Relaxed structures: R-3c MgCO3(10-14) on P4/nmm BaHI(001)

2 cells of MgCO3(10-14) on 3 of BaHI(001), with [1-210] along [100]; the film is strained by +2.1% and −2.6% in the plane and +1.0% along its normal. The learned potential PET-MAD placed the film on the substrate, for up to three pairs of terminations. DFT then relaxed up to 6 Å on each side of the interface, with the rest of the substrate held and the rest of the film rigid, and the same atoms of each slab alone.

The interface (18 Ba, 28 C, 18 H, 18 I, 28 Mg and 84 O atoms), relaxed in r2SCAN+rVV10:
194
Lattice="4.7147 0 0 0 14.144 0 0 0 56" pbc="T T F"
I 2.357 0 7.526
I 2.357 4.715 7.526
I 2.357 9.429 7.526
Ba 0 2.358 8.937
Ba 0 7.073 8.937
Ba 0 11.787 8.937
H 0 -0.001 10.236
H 2.351 2.355 10.237
H 0 4.714 10.236
H 2.351 7.069 10.237
H 0 9.429 10.236
H 2.351 11.784 10.237
Ba 2.353 0.002 11.561
Ba 2.353 4.716 11.561
Ba 2.353 9.431 11.561
I 0 2.357 12.83
I 0 7.072 12.83
I 0 11.787 12.83
I 2.357 0 15.272
I 2.357 4.715 15.272
I 2.357 9.429 15.272
Ba 0 2.357 16.569
Ba 0 7.072 16.569
Ba 0 11.787 16.569
H 0 0 17.901
H 2.357 2.357 17.901
H 0 4.715 17.901
H 2.357 7.072 17.901
H 0 9.429 17.901
H 2.357 11.787 17.901
Ba 2.357 0 19.233
Ba 2.357 4.715 19.233
Ba 2.357 9.429 19.233
I 0 2.357 20.53
I 0 7.072 20.53
I 0 11.787 20.53
I 2.357 0 22.972
I 2.357 4.715 22.972
I 2.357 9.429 22.972
Ba 0.009 7.077 24.237
Ba 0.011 2.366 24.269
Ba 4.695 11.772 24.252
H 2.381 2.359 25.556
H 0.019 4.754 25.575
H 2.379 7.07 25.57
H 4.704 9.411 25.559
H 2.312 11.782 25.567
H 4.705 14.123 25.584
Ba 2.381 4.741 26.896
Ba 2.345 9.404 26.904
Ba 2.345 14.135 26.871
I 0.065 2.396 28.069
I 4.585 11.718 28.132
I 0.06 7.097 28.176
O 1.661 5.194 30.52
O 3.065 8.865 30.458
O 3.049 1.669 30.65
O 1.669 12.403 30.601
C 2.32 6.022 31.214
O 3.621 6.028 31.194
O 1.087 9.624 31.159
C 2.389 9.633 31.203
O 1.089 2.511 31.305
C 2.391 2.496 31.328
Mg 4.672 7.854 31.291
C 2.344 13.173 31.329
O 3.646 13.17 31.291
Mg 0.041 4.298 31.419
Mg 0.031 11.406 31.355
Mg 4.698 0.779 31.484
O 1.706 6.883 31.976
O 2.986 10.446 32.026
O 3.012 3.357 32.084
O 1.736 13.991 32.138
O 0.676 4.62 33.319
O 4.057 8.15 33.253
O 0.655 11.675 33.306
O 4.055 1.074 33.373
O 3.443 5.426 34.045
Mg 2.349 7.18 34.002
O 1.278 8.942 34.014
C 4.707 8.941 34.032
Mg 2.368 10.702 34.02
Mg 2.348 0.093 34.08
C 0 1.887 34.114
O 1.284 1.883 34.092
Mg 2.379 3.644 34.053
C 0.014 5.427 34.069
C 0.006 12.47 34.076
O 3.436 12.469 34.066
O 0.647 6.236 34.834
O 4.07 9.73 34.817
O 4.076 2.704 34.868
O 0.647 13.267 34.85
O 3.02 0.418 36.004
O 1.703 3.96 36
O 3.02 7.49 36.004
O 1.703 11.032 36
O 1.075 1.173 36.805
C 2.361 1.179 36.812
Mg 0.006 2.944 36.812
C 2.364 4.71 36.811
O 3.649 4.712 36.81
Mg 0.005 6.478 36.812
O 1.075 8.245 36.805
C 2.361 8.251 36.812
Mg 0.006 10.016 36.812
C 2.364 11.783 36.811
O 3.649 11.784 36.81
Mg 0.005 13.55 36.812
O 3.024 1.932 37.622
O 1.704 5.467 37.62
O 3.024 9.004 37.622
O 1.704 12.539 37.62
O 0.663 3.28 38.746
O 4.06 6.822 38.742
O 0.663 10.352 38.746
O 4.06 13.894 38.742
O 3.432 4.035 39.547
O 3.432 11.107 39.547
C 0.007 0.5 39.553
O 1.292 0.502 39.552
Mg 2.362 2.268 39.554
C 0.003 4.041 39.554
Mg 2.363 5.806 39.554
C 0.007 7.573 39.553
O 1.292 7.574 39.552
Mg 2.362 9.34 39.554
C 0.003 11.113 39.554
Mg 2.363 12.878 39.554
O 4.062 1.257 40.362
O 0.667 4.794 40.365
O 4.062 8.329 40.362
O 0.667 11.866 40.365
O 1.703 2.612 41.485
O 3.02 6.142 41.488
O 1.703 9.684 41.485
O 3.02 13.214 41.488
Mg 0.006 1.596 42.297
C 2.364 3.363 42.295
O 3.649 3.365 42.295
Mg 0.005 5.13 42.296
O 1.075 6.897 42.29
C 2.361 6.903 42.296
Mg 0.006 8.668 42.297
C 2.364 10.435 42.295
O 3.649 10.437 42.295
Mg 0.005 12.202 42.296
O 1.075 13.969 42.29
C 2.361 13.975 42.296
O 3.024 0.584 43.107
O 1.704 4.119 43.105
O 3.024 7.656 43.107
O 1.704 11.191 43.105
O 0.652 1.857 44.262
O 4.078 5.392 44.264
O 0.652 8.929 44.262
O 4.078 12.464 44.264
C 0.013 2.657 45.032
C 0.001 6.192 45.033
C 0.013 9.729 45.032
C 0.001 13.264 45.033
Mg 2.351 0.9 45.075
O 3.445 2.657 45.059
Mg 2.377 4.435 45.072
O 1.285 6.195 45.059
Mg 2.351 7.972 45.075
O 3.445 9.729 45.059
Mg 2.377 11.507 45.072
O 1.285 13.267 45.059
O 0.671 3.459 45.788
O 4.058 6.995 45.788
O 0.671 10.531 45.788
O 4.058 14.067 45.788
O 1.741 1.16 47.055
O 2.989 4.699 47.051
O 1.741 8.232 47.055
O 2.989 11.771 47.051
Mg 4.685 0.236 47.697
Mg 0.043 3.772 47.697
Mg 4.685 7.308 47.697
Mg 0.043 10.844 47.697
C 2.317 2.009 47.866
O 3.619 2.02 47.928
C 2.412 5.545 47.864
O 1.109 5.556 47.925
C 2.317 9.081 47.866
O 3.619 9.092 47.928
O 1.109 12.628 47.925
C 2.412 12.617 47.864
O 1.615 2.79 48.554
O 3.112 6.325 48.555
O 1.615 9.862 48.554
O 3.112 13.397 48.555

The strained slab of R-3c MgCO3(10-14) alone (28 C, 28 Mg and 84 O atoms), relaxed in r2SCAN+rVV10:
140
Lattice="4.7147 0 0 0 14.144 0 0 0 32" pbc="T T F"
O 3.113 1.738 7.001
O 1.618 5.275 7.001
O 3.114 8.81 7
O 1.619 12.346 7.001
O 1.11 2.514 7.632
O 3.62 6.05 7.633
O 1.111 9.586 7.632
O 3.62 13.121 7.632
C 2.414 2.525 7.688
C 2.317 6.062 7.688
C 2.415 9.597 7.686
C 2.317 13.131 7.691
Mg 4.689 0.766 7.858
Mg 0.042 4.303 7.858
Mg 4.69 7.838 7.858
Mg 0.042 11.374 7.858
O 2.995 3.37 8.5
O 1.737 6.906 8.501
O 2.995 10.442 8.499
O 1.736 13.978 8.501
O 4.058 1.07 9.768
O 0.673 4.608 9.769
O 4.056 8.145 9.768
O 0.672 11.68 9.768
Mg 2.351 0.096 10.484
C 0 1.872 10.525
O 1.284 1.875 10.499
Mg 2.38 3.631 10.481
C 0.014 5.411 10.524
O 3.445 5.409 10.496
Mg 2.351 7.168 10.484
C 0 8.945 10.525
O 1.285 8.948 10.498
Mg 2.38 10.705 10.481
C 0.015 12.486 10.522
O 3.446 12.482 10.494
O 4.081 2.679 11.294
O 0.653 6.211 11.292
O 4.081 9.751 11.293
O 0.652 13.286 11.292
O 1.707 3.955 12.448
O 1.707 11.027 12.448
O 3.025 0.413 12.452
O 3.025 7.485 12.452
O 1.079 1.168 13.254
C 2.365 1.174 13.26
Mg 0.01 2.939 13.26
C 2.369 4.706 13.259
O 3.654 4.708 13.259
Mg 0.009 6.473 13.26
O 1.079 8.24 13.254
C 2.365 8.246 13.26
Mg 0.01 10.011 13.26
C 2.369 11.778 13.259
O 3.654 11.78 13.259
Mg 0.009 13.546 13.26
O 3.029 1.927 14.071
O 1.709 5.462 14.069
O 3.029 8.999 14.071
O 1.709 12.534 14.069
O 0.667 3.276 15.195
O 4.064 6.817 15.191
O 0.667 10.348 15.195
O 4.064 13.889 15.191
C 0.011 0.496 16.002
O 1.296 0.498 16.001
Mg 2.367 2.264 16.003
C 0.008 4.036 16.002
O 3.436 4.03 15.996
Mg 2.368 5.801 16.003
C 0.011 7.568 16.002
O 1.296 7.57 16.001
Mg 2.367 9.336 16.003
C 0.008 11.108 16.002
O 3.436 11.102 15.996
Mg 2.368 12.873 16.003
O 4.066 1.252 16.811
O 0.671 4.789 16.813
O 4.066 8.324 16.811
O 0.671 11.861 16.813
O 1.707 2.607 17.933
O 3.025 6.138 17.937
O 1.707 9.679 17.933
O 3.025 13.21 17.937
Mg 0.01 1.591 18.745
C 2.369 3.358 18.744
O 3.654 3.36 18.743
Mg 0.009 5.126 18.745
O 1.079 6.892 18.738
C 2.365 6.898 18.744
Mg 0.01 8.663 18.745
C 2.369 10.43 18.744
O 3.654 10.432 18.743
Mg 0.009 12.198 18.745
O 1.079 13.964 18.738
C 2.365 13.97 18.744
O 3.029 0.579 19.555
O 1.709 4.114 19.553
O 3.029 7.651 19.555
O 1.709 11.186 19.553
O 0.656 1.853 20.71
O 4.082 5.387 20.712
O 0.656 8.925 20.71
O 4.082 12.459 20.712
Mg 2.355 0.895 21.523
C 0.018 2.652 21.481
O 3.449 2.653 21.507
Mg 2.381 4.43 21.52
C 0.005 6.187 21.481
O 1.289 6.19 21.507
Mg 2.355 7.967 21.523
C 0.018 9.724 21.481
O 3.449 9.725 21.507
Mg 2.381 11.502 21.52
C 0.005 13.259 21.481
O 1.289 13.262 21.507
O 0.675 3.454 22.236
O 4.062 6.99 22.237
O 0.675 10.526 22.236
O 4.062 14.062 22.237
O 1.745 1.156 23.503
O 2.993 4.694 23.5
O 1.745 8.228 23.503
O 2.993 11.766 23.5
Mg 4.689 0.231 24.145
Mg 0.047 3.767 24.145
Mg 4.689 7.303 24.145
Mg 0.047 10.839 24.145
C 2.321 2.004 24.314
C 2.416 5.54 24.312
C 2.321 9.076 24.314
C 2.416 12.612 24.312
O 3.624 2.016 24.377
O 1.113 5.551 24.374
O 3.624 9.088 24.377
O 1.113 12.623 24.374
O 1.62 2.785 25.002
O 3.116 6.321 25.003
O 1.62 9.857 25.002
O 3.116 13.393 25.003
